Relaxed structures: Pnma Ca2Si(100) on P42/mnm MgTa2O6(100)

1 cell of Ca2Si(100) on 1 of MgTa2O6(100), with [010] along [010]; the film is strained by +2.0% and −2.1% in the plane and −0.1% along its normal. The learned potential PET-MAD placed the film on the substrate, for up to three pairs of terminations. DFT then relaxed up to 6 Å on each side of the interface, with the rest of the substrate held and the rest of the film rigid, and the same atoms of each slab alone.

The interface (24 Ca, 8 Mg, 48 O, 12 Si and 16 Ta atoms), relaxed in r2SCAN+rVV10:
108
Lattice="4.7057 0 0 0 9.1756 0 0 0 56" pbc="T T F"
O 2.829 2.908 6.797
O 2.824 6.266 6.793
O 3.132 0 6.93
Mg 2.354 4.588 7.772
Ta 2.459 1.528 7.902
Ta 2.459 7.645 7.9
O 1.206 9.173 8.517
O 1.237 2.949 8.756
O 1.24 6.227 8.761
O 3.691 1.589 9.311
O 3.742 4.588 9.343
O 3.692 7.586 9.309
Mg 0.037 -0.001 10.187
Ta 0.013 3.071 10.219
Ta 0.014 6.106 10.22
O 0.9 4.588 11.108
O 0.942 1.605 11.152
O 0.941 7.571 11.153
O 3.284 2.977 11.627
O 3.283 6.199 11.627
O 3.244 0 11.675
Ta 2.353 1.539 12.572
Mg 2.353 4.588 12.572
Ta 2.353 7.637 12.572
O 1.456 0 13.469
O 1.403 2.984 13.522
O 1.403 6.192 13.522
O 3.756 1.604 13.975
O 3.809 4.588 14.028
O 3.756 7.571 13.975
Mg 0 0 14.925
Ta 0 3.049 14.925
Ta 0 6.127 14.925
O 0.897 4.588 15.822
O 0.95 1.604 15.875
O 0.95 7.571 15.875
O 3.303 2.984 16.328
O 3.303 6.192 16.328
O 3.25 0 16.381
Ta 2.353 1.539 17.278
Mg 2.353 4.588 17.278
Ta 2.353 7.637 17.278
O 1.456 0 18.175
O 1.403 2.984 18.228
O 1.403 6.192 18.228
O 3.756 1.604 18.681
O 3.809 4.588 18.734
O 3.756 7.571 18.681
Mg 0 0 19.631
Ta 0 3.049 19.631
Ta 0 6.127 19.631
O 0.889 4.591 20.541
O 0.939 1.619 20.602
O 0.942 7.583 20.577
O 3.246 0.025 21.123
O 3.304 2.975 21.106
O 3.322 6.208 21.106
Ta 2.352 7.687 21.948
Ta 2.341 1.544 22.014
Mg 2.36 4.59 21.967
O 1.299 3.003 22.949
O 1.335 6.176 22.874
O 1.404 9.172 22.92
O 3.607 1.629 23.546
O 3.612 7.596 23.492
O 3.564 4.573 23.643
Ta 0.006 6.124 24.168
Ta 0.04 3.045 24.333
Mg 0.051 9.149 24.478
O 0.739 4.627 25.299
O 0.576 1.702 25.51
O 0.491 7.346 25.484
Ca 1.093 5.963 27.256
Ca 1.089 2.293 27.646
Si 3.434 4.241 28.627
Si 1.111 8.816 29.076
Ca 3.45 7.156 29.627
Ca 3.438 1.567 30.414
Ca 1.083 4.699 30.78
Ca 1.087 8.427 31.99
Si 1.084 2.168 32.645
Si 3.439 6.727 32.687
Ca 3.435 3.826 33.355
Ca 3.436 0.209 34.378
Ca 1.085 6.109 34.676
Ca 1.083 2.491 35.698
Si 3.435 4.143 36.404
Si 1.083 8.735 36.44
Ca 3.438 7.076 37.147
Ca 3.437 1.518 38.17
Ca 1.082 4.793 38.466
Ca 1.084 8.411 39.489
Si 1.084 2.168 40.231
Si 3.437 6.76 40.203
Ca 3.435 3.826 40.941
Ca 3.436 0.209 41.964
Ca 1.085 6.109 42.262
Ca 1.083 2.491 43.284
Si 3.435 4.143 43.99
Si 1.083 8.735 44.026
Ca 3.438 7.058 44.696
Ca 3.44 1.505 45.767
Ca 1.085 4.777 46.134
Ca 1.087 8.24 47.005
Si 3.439 6.694 47.676
Si 1.08 2.024 48.058
Ca 3.428 3.958 48.72
Ca 3.431 0.28 49.188

The strained slab of Pnma Ca2Si(100) alone (24 Ca and 12 Si atoms), relaxed in r2SCAN+rVV10:
36
Lattice="4.7057 0 0 0 9.1756 0 0 0 35.84" pbc="T T F"
Ca 1.047 6.054 7.028
Ca 1.047 2.378 7.466
Si 3.4 4.323 8.165
Si 1.047 8.825 8.573
Ca 3.4 7.272 9.21
Ca 3.401 1.573 10.064
Ca 1.048 4.836 10.475
Ca 1.048 8.472 11.533
Si 1.049 2.211 12.23
Si 3.401 6.755 12.231
Ca 3.401 3.869 12.94
Ca 3.401 0.252 13.963
Ca 1.05 6.151 14.261
Ca 1.048 2.533 15.283
Si 3.401 4.185 15.989
Si 1.049 8.777 16.025
Ca 3.403 7.119 16.732
Ca 3.402 1.561 17.755
Ca 1.048 4.836 18.051
Ca 1.05 8.454 19.074
Si 1.049 2.211 19.816
Si 3.402 6.803 19.788
Ca 3.401 3.869 20.526
Ca 3.401 0.252 21.549
Ca 1.05 6.151 21.847
Ca 1.048 2.533 22.869
Si 3.401 4.185 23.575
Si 1.049 8.777 23.611
Ca 3.403 7.101 24.28
Ca 3.405 1.548 25.352
Ca 1.05 4.82 25.719
Ca 1.052 8.282 26.59
Si 3.405 6.736 27.261
Si 1.045 2.067 27.643
Ca 3.394 4.001 28.305
Ca 3.397 0.322 28.773
